Relaxed structures from a DFT study of these cases:
- a Si dangling bond (backed by two Ge and one O) with Al in place of the Si near the interface of HfO2/SiO2 on Si0.75Ge0.25(001) strained to Si
- a Si dangling bond (backed by two Ge and one O) near the interface of HfO2/SiO2 on Si0.75Ge0.25(001) strained to Si

They can include metastable forms and reference structures, such as a clean host or a free molecule. Learned potentials proposed many of the starting structures, and made any amorphous part.

A periodic cell (AlGe22H3Hf33O130Si99), relaxed in HSE06:
288
Lattice="10.8885 0 0 0 10.8885 0 1.0626 -0.3853 38.1647" pbc="T T T"
O 2.822 2.807 0.09
O 8.342 8.122 0.135
Si 4.049 3.874 0.232
Si 9.496 9.264 0.21
Si 1.559 1.818 0.345
Si 1.972 7.033 0.263
Si 7.253 6.958 0.414
Si 7.488 1.794 0.511
Si 9.118 3.564 0.506
Al 3.953 9.314 0.539
Si 0.252 8.129 1.511
Si 8.528 0.047 1.64
Ge 2.772 0.188 1.581
Si 5.67 2.782 1.626
Si 3.077 5.524 1.636
Ge 5.684 8.14 1.672
Ge 10.933 2.795 1.789
Ge 8.322 5.383 1.76
Si 4.294 1.409 2.976
Ge 1.571 4.232 3.009
Si 9.82 6.799 2.983
Si 1.524 9.532 2.97
Ge 7.053 9.62 3.003
Si 6.916 4.093 3.149
Si 4.353 6.799 3.121
Si 9.773 1.293 3.181
Si 5.619 0.049 4.38
Si 8.352 2.715 4.431
Ge 2.937 2.764 4.387
Si 0.213 5.519 4.45
Si 2.93 8.213 4.362
Ge 8.424 8.166 4.378
Si 0.266 -0.043 4.479
Si 5.655 5.469 4.535
Si 1.592 1.376 5.811
Si 6.98 1.376 5.759
Si 4.263 4.12 5.813
Si 9.741 4.102 5.782
Si 7.047 6.836 5.835
Si 1.581 6.872 5.755
Si 9.757 9.529 5.795
Si 4.294 9.557 5.772
Ge 8.361 0.013 7.142
Si 2.974 0.051 7.168
Si 0.212 2.739 7.163
Ge 5.618 2.723 7.155
Ge 2.91 5.503 7.173
Si 8.418 5.478 7.174
Si 5.662 8.203 7.17
Ge 11.086 8.157 7.181
Si 9.742 1.38 8.53
Si 1.546 4.114 8.548
Ge 7.007 4.128 8.546
Si 4.297 1.376 8.592
Si 4.324 6.834 8.554
Si 9.732 6.804 8.6
Si 7.014 9.543 8.564
Ge 1.582 9.579 8.55
Si 5.696 0.034 9.934
Si 11.04 0.011 9.911
Si 2.951 2.803 9.898
Si 5.636 5.477 9.944
Si 11.101 5.453 9.95
Si 8.367 8.19 9.939
Ge 8.363 2.706 9.954
Ge 2.97 8.186 9.964
Si 1.556 1.406 11.127
Si 9.707 4.122 11.285
Si 1.565 6.812 11.326
Si 6.989 6.838 11.282
Si 9.699 9.55 11.348
Si 4.382 9.571 11.293
Si 7.003 1.348 11.398
Si 4.312 4.121 11.353
Ge 2.962 0.117 12.503
Ge 11.058 2.663 12.543
Si 2.983 5.542 12.699
Ge 8.335 5.484 12.686
Ge 5.689 8.195 12.748
Si 11.096 8.184 12.675
Si 8.339 -0.022 12.793
Si 5.66 2.737 12.757
Ge 1.567 4.08 13.877
Si 1.648 9.599 13.864
Si 4.289 1.337 14.073
Si 9.768 1.32 14.06
Si 6.984 4.109 14.148
Si 9.742 6.856 14.072
Si 4.242 6.915 14.183
Ge 7.039 9.525 14.347
Si 2.638 2.504 15.224
Si 10.912 5.212 15.22
Si 0.548 0.177 15.285
Si 8.704 2.97 15.309
Si 3.261 8.774 15.339
Si 5.845 5.759 15.443
Si 5.055 10.419 15.388
Si 8.254 7.834 15.625
O 1.567 1.377 15.72
O 9.808 4.103 15.774
O 7.065 6.752 15.879
H 0.78 5.815 16.335
O 8.162 2.203 16.646
O 3.053 3.298 16.576
O 11.194 10.247 16.691
H 5.292 -0.043 16.797
O 2.478 8.655 16.809
O 5.131 5.395 16.862
O 8.901 8.071 17.12
Si 1.28 9.367 17.663
Si 7.857 2.713 18.149
Si 2.584 3.383 18.117
O 6.464 3.532 18.059
O 1.065 3.983 18.232
O 10.043 5.916 18.166
Si 5.312 4.643 18.27
Si 9.794 7.503 18.357
O 11.224 8.256 18.363
O 9.219 3.477 18.629
O 2.664 1.91 18.747
O 3.822 4.219 18.778
Si 10.498 4.49 18.803
O 1.964 10.268 18.819
O 7.472 1.49 19.108
O 5.942 5.564 19.444
Si 2.054 0.754 19.673
O 9.021 7.748 19.789
O 11.436 1.251 20.042
O 6.654 10.071 20.127
Si 7.522 0.542 20.402
O 10.707 4.713 20.377
O 9.113 0.245 20.611
O 2.914 0.573 21.021
Si 6.369 5.181 20.96
Si 10.379 1.019 21.213
O 7.808 4.526 21.246
Si 9.188 7.98 21.386
Hf 5.986 8.791 21.449
O 5.261 4.159 21.59
O 6.362 6.653 21.661
O 7.053 1.206 21.787
O 3.232 5.758 21.828
O 10.344 8.939 21.783
Hf 9.698 4.453 21.985
O 4.144 8.224 22.04
O 10.022 2.402 22.055
O 9.304 6.565 22.228
O 7.838 8.549 22.195
O 2.839 3.145 22.328
O 1.547 7.705 22.31
Si 3.871 4.368 22.351
O 11.037 0.272 22.493
Si 3.006 7.187 22.53
O 5.406 10.25 22.733
Hf 3.122 1.032 22.93
O 11.263 4.798 23.308
Hf 0.69 9.232 23.292
O 2.587 9.956 23.442
Hf 7.563 6.626 23.483
Hf 6.567 0.842 23.678
O 4.877 1.928 23.731
O 1.573 1.816 23.878
O 3.827 4.597 24.005
O 6.457 5.001 23.984
Hf 10.425 1.537 24.107
O 8.841 4.857 24.104
O 8.394 1.977 24.159
O 3.337 7.207 24.203
O 5.868 7.599 24.207
Hf 1.831 3.825 24.333
Hf 4.434 9.188 24.284
O 11.45 7.822 24.82
Hf 10.411 6.026 24.886
O 8.714 7.431 24.94
O 10.63 10.606 24.893
O 6.209 10.148 25.049
Hf 5.029 5.91 25.148
O 3.701 0.323 25.23
Hf 7.486 3.6 25.174
O 10.991 3.056 25.416
O 1.362 5.477 25.613
O 6.561 1.669 25.683
Hf 4.524 2.178 25.865
O 2.701 2.999 26.047
O 5.571 3.999 26.09
Hf 2.144 7.308 26.168
O 3.697 8.765 26.184
O 6.685 6.257 26.488
O 3.741 6.016 26.665
O 8.598 9.755 26.678
O 9.773 5.985 26.762
Hf 6.816 -0.256 26.91
Hf 8.289 7.568 26.94
Hf 10.517 10.417 26.947
O 1.447 0.762 27.017
O 1.27 9.11 27.032
O 7.973 3.741 27.07
Hf 3.01 10.459 27.072
O 9.919 1.445 27.202
Hf 0.924 2.699 27.314
O 4.682 0.887 27.507
O 6.494 8.813 27.721
Hf 6.498 4.905 28.055
O 1.93 6.888 28.224
O 9.963 7.92 28.178
O 7.25 1.126 28.339
O 10.375 3.9 28.358
Hf 8.861 2.485 28.539
O 2.23 3.768 28.475
O 4.896 3.666 28.626
Hf 3.366 5.454 28.646
O 8.012 6.161 28.703
Hf 9.944 5.844 28.903
O 5.204 6.384 29.003
O 2.76 9.703 29.035
O 10.61 10.314 29.027
Hf 0.819 8.496 29.134
Hf 5.584 1.867 29.358
O 0.909 1.851 29.519
O 7.285 3.45 29.568
Hf 5.756 8.321 29.55
O 5.393 10.469 29.809
O 3.719 1.492 30.056
O 11.053 6.921 30.268
O 9.254 1.854 30.427
Hf 2.345 2.953 30.356
O 2.883 5.086 30.529
O 7.366 8.204 30.536
Hf 10.88 0.468 30.742
Hf 3.599 10.35 30.685
O 9.529 4.63 30.907
O 0.887 9.34 31.042
O 4.402 8.466 31.057
O 5.843 2.479 31.402
Hf 7.916 3.221 31.558
O 1.936 0.823 31.763
O 1.05 3.668 31.814
Si 10.57 4.475 32.12
Si 7.703 8.392 32.102
O 3.498 3.367 32.218
O 7.07 4.905 32.252
Hf 11.149 7.846 32.299
O 9.869 0.082 32.438
O 2.385 7.193 32.414
O 9.161 7.828 32.357
O 7.457 9.934 32.489
Hf 2.502 5.166 32.606
Si 4.818 2.58 32.67
O 7.803 1.688 32.795
O 11.227 5.791 32.766
O 6.498 7.574 32.917
O 3.205 9.82 32.868
O 4.242 1.1 33.035
Si 8.403 0.231 33.089
O 4.726 5.932 33.099
Hf 4.041 7.928 33.123
Si 2.734 0.454 33.152
O 9.76 3.563 33.227
Si 6.372 5.924 33.254
O 5.421 3.29 34.008
O 11.18 8.695 34.092
O 1.915 0.77 34.469
O 2.421 5.165 34.563
O 8.256 0.051 34.713
O 7.177 5.834 34.671
Si 9.974 3.414 34.886
O 3.41 7.561 34.975
O 11.499 2.869 35.226
O 8.789 2.482 35.429
O 9.622 4.891 35.422
O 9.257 7.448 35.41
O 3.481 2.515 35.492
Si 5.104 2.773 35.537
Si 10.755 8.117 35.527
Si 1.946 1.947 35.592
Si 8.483 6.043 35.625
Si 2.426 6.404 35.596
Si 7.798 1.224 35.722
O 6.185 1.542 35.665
O 11.817 6.954 35.876
O 5.449 3.763 36.787
O 10.823 9.188 36.777
O 1.845 1.27 37.057
O 2.799 5.793 37.06
O 7.881 5.965 37.129
O 8.096 0.762 37.231
H 10.676 3.608 37.351
O 3.936 7.894 37.923
